Relaxed structures: Cu(111) on Ca-ended CaZrO3(010) (orthorhombic perovskite structure)

The metal film is strained to fit the substrate, and the learned potential PET-MAD placed it. DFT then relaxed the substrate's upper half and the film's two nearest planes, with the rest of the film rigid.

The substrate's slab alone (32 Ca, 96 O and 32 Zr atoms), relaxed in r2SCAN+rVV10:
160
Lattice="11.1295 0 0 0 11.5106 0 0 0 33.9685" pbc="T T F"
O 1.71 1.121 5.5
O 7.274 1.121 5.5
O 1.073 3.999 5.5
O 6.638 3.999 5.5
O 1.71 6.876 5.5
O 7.274 6.876 5.5
O 1.073 9.755 5.5
O 6.638 9.755 5.5
Zr 0.129 0.012 5.963
Zr 5.694 0.012 5.963
Zr 2.654 2.889 5.963
Zr 8.219 2.889 5.963
Zr 0.129 5.768 5.963
Zr 5.694 5.768 5.963
Zr 2.654 8.645 5.963
Zr 8.219 8.645 5.963
O 4.364 1.574 6.319
O 9.929 1.574 6.319
O 3.983 4.452 6.319
O 9.548 4.452 6.319
O 4.364 7.329 6.319
O 9.929 7.329 6.319
O 3.983 10.207 6.319
O 9.548 10.207 6.319
Ca 2.939 0.254 7.749
Ca 8.504 0.254 7.749
Ca 5.408 3.131 7.749
Ca 10.973 3.131 7.749
Ca 2.939 6.009 7.749
Ca 8.504 6.009 7.749
Ca 5.408 8.887 7.749
Ca 10.973 8.887 7.749
O 2.148 2.656 7.872
O 7.713 2.656 7.872
O 0.634 5.534 7.872
O 6.199 5.534 7.872
O 2.148 8.412 7.872
O 7.713 8.412 7.872
O 0.634 11.289 7.872
O 6.199 11.289 7.872
O 4.448 1.706 9.384
O 10.012 1.706 9.384
O 3.899 4.584 9.385
O 9.464 4.584 9.385
O 4.448 7.461 9.384
O 10.012 7.461 9.384
O 3.899 10.339 9.385
O 9.464 10.339 9.385
Zr 2.785 2.863 9.888
Zr 8.35 2.863 9.888
Zr 5.562 5.741 9.888
Zr 11.127 5.741 9.888
Zr 2.785 8.618 9.888
Zr 8.35 8.618 9.888
Zr 5.562 11.496 9.888
Zr 11.127 11.496 9.888
O 1.654 1.181 10.366
O 7.219 1.181 10.366
O 1.128 4.059 10.365
O 6.693 4.059 10.365
O 1.654 6.937 10.366
O 7.219 6.937 10.366
O 1.128 9.814 10.365
O 6.693 9.814 10.365
O 4.96 0.242 11.867
O 10.525 0.242 11.867
Ca 0.076 2.578 11.867
Ca 5.641 2.578 11.867
O 3.387 3.12 11.867
O 8.952 3.12 11.867
Ca 2.706 5.455 11.867
Ca 8.271 5.455 11.867
O 4.96 5.998 11.867
O 10.525 5.998 11.867
Ca 0.076 8.333 11.867
Ca 5.641 8.333 11.867
O 3.387 8.875 11.867
O 8.952 8.875 11.867
Ca 2.706 11.21 11.867
Ca 8.271 11.21 11.867
O 1.687 1.149 13.403
O 7.252 1.149 13.403
O 1.095 4.026 13.403
O 6.66 4.026 13.403
O 1.687 6.904 13.403
O 7.252 6.904 13.403
O 1.095 9.781 13.403
O 6.66 9.781 13.403
Zr 0.003 0.002 13.873
Zr 5.568 0.002 13.873
Zr 2.779 2.88 13.874
Zr 8.344 2.88 13.874
Zr 0.003 5.757 13.873
Zr 5.568 5.757 13.873
Zr 2.779 8.635 13.874
Zr 8.344 8.635 13.874
O 4.468 1.727 14.332
O 10.033 1.727 14.332
O 3.879 4.605 14.332
O 9.444 4.605 14.332
O 4.468 7.482 14.332
O 10.033 7.482 14.332
O 3.879 10.36 14.332
O 9.444 10.36 14.332
Ca 2.85 0.304 15.855
Ca 8.415 0.304 15.855
O 2.183 2.634 15.861
O 7.747 2.634 15.861
Ca 5.496 3.182 15.856
Ca 11.061 3.182 15.856
O 0.599 5.512 15.861
O 6.164 5.512 15.861
Ca 2.85 6.059 15.855
Ca 8.415 6.059 15.855
O 2.183 8.389 15.861
O 7.747 8.389 15.861
Ca 5.496 8.937 15.856
Ca 11.061 8.937 15.856
O 0.599 11.267 15.861
O 6.164 11.267 15.861
O 4.525 1.801 17.47
O 10.09 1.801 17.47
O 3.821 4.679 17.47
O 9.386 4.679 17.47
O 4.525 7.557 17.47
O 10.09 7.557 17.47
O 3.821 10.434 17.47
O 9.386 10.434 17.47
Zr 2.763 2.861 17.902
Zr 8.328 2.861 17.902
Zr 0.019 5.738 17.902
Zr 5.583 5.738 17.902
Zr 2.763 8.616 17.902
Zr 8.328 8.616 17.902
Zr 0.019 11.494 17.902
Zr 5.583 11.494 17.902
O 1.742 1.105 18.322
O 7.306 1.105 18.322
O 1.04 3.982 18.322
O 6.605 3.982 18.322
O 1.742 6.86 18.322
O 7.306 6.86 18.322
O 1.04 9.738 18.322
O 6.605 9.738 18.322
Ca 5.43 2.521 19.669
Ca 10.995 2.521 19.669
Ca 2.917 5.399 19.669
Ca 8.481 5.399 19.669
Ca 5.43 8.276 19.669
Ca 10.995 8.276 19.669
Ca 2.917 11.154 19.669
Ca 8.481 11.154 19.669
O 5.023 0.296 19.832
O 10.588 0.296 19.832
O 3.323 3.173 19.832
O 8.888 3.173 19.832
O 5.023 6.051 19.832
O 10.588 6.051 19.832
O 3.323 8.928 19.832
O 8.888 8.928 19.832

The strained film alone (92 Cu atoms), relaxed in r2SCAN+rVV10:
92
Lattice="11.1295 0 0 0 11.5106 0 0 0 33.9685" pbc="T T F"
Cu 0.914 0.211 22.152
Cu 5.269 0.712 22.152
Cu 9.624 1.212 22.152
Cu 2.85 1.713 22.152
Cu 7.205 2.213 22.152
Cu 0.43 2.714 22.152
Cu 4.785 3.214 22.152
Cu 9.14 3.714 22.152
Cu 2.366 4.215 22.152
Cu 6.721 4.715 22.152
Cu 11.076 5.216 22.152
Cu 4.302 5.716 22.152
Cu 8.657 6.217 22.152
Cu 1.882 6.717 22.152
Cu 6.237 7.218 22.152
Cu 10.592 7.718 22.152
Cu 3.818 8.219 22.152
Cu 8.173 8.719 22.152
Cu 1.398 9.22 22.152
Cu 5.753 9.72 22.152
Cu 10.108 10.22 22.152
Cu 3.334 10.721 22.152
Cu 7.689 11.221 22.152
Cu 2.38 0.298 24.175
Cu 6.736 0.798 24.175
Cu 11.091 1.299 24.175
Cu 4.316 1.799 24.175
Cu 8.671 2.299 24.175
Cu 1.897 2.8 24.175
Cu 6.252 3.3 24.175
Cu 10.607 3.801 24.175
Cu 3.832 4.301 24.175
Cu 8.187 4.802 24.175
Cu 1.413 5.302 24.175
Cu 5.768 5.803 24.175
Cu 10.123 6.303 24.175
Cu 3.348 6.804 24.175
Cu 7.703 7.304 24.175
Cu 0.929 7.805 24.175
Cu 5.284 8.305 24.175
Cu 9.639 8.806 24.175
Cu 2.864 9.306 24.175
Cu 7.22 9.806 24.175
Cu 0.445 10.307 24.175
Cu 4.8 10.807 24.175
Cu 9.155 11.308 24.175
Cu 3.848 0.39 26.212
Cu 8.203 0.89 26.212
Cu 1.429 1.39 26.212
Cu 5.784 1.891 26.212
Cu 10.139 2.391 26.212
Cu 3.364 2.892 26.212
Cu 7.719 3.392 26.212
Cu 0.945 3.893 26.212
Cu 5.3 4.393 26.212
Cu 9.655 4.894 26.212
Cu 2.88 5.394 26.212
Cu 7.235 5.895 26.212
Cu 0.461 6.395 26.212
Cu 4.816 6.896 26.212
Cu 9.171 7.396 26.212
Cu 2.396 7.896 26.212
Cu 6.752 8.397 26.212
Cu 11.107 8.897 26.212
Cu 4.332 9.398 26.212
Cu 8.687 9.898 26.212
Cu 1.913 10.399 26.212
Cu 6.268 10.899 26.212
Cu 10.623 11.4 26.212
Cu 0.945 0.056 28.268
Cu 5.3 0.556 28.268
Cu 9.655 1.057 28.268
Cu 2.88 1.557 28.268
Cu 7.235 2.058 28.268
Cu 0.461 2.558 28.268
Cu 4.816 3.059 28.268
Cu 9.171 3.559 28.268
Cu 2.396 4.06 28.268
Cu 6.752 4.56 28.268
Cu 11.107 5.061 28.268
Cu 4.332 5.561 28.268
Cu 8.687 6.061 28.268
Cu 1.913 6.562 28.268
Cu 6.268 7.062 28.268
Cu 10.623 7.563 28.268
Cu 3.848 8.063 28.268
Cu 8.203 8.564 28.268
Cu 1.429 9.064 28.268
Cu 5.784 9.565 28.268
Cu 10.139 10.065 28.268
Cu 3.364 10.566 28.268
Cu 7.719 11.066 28.268
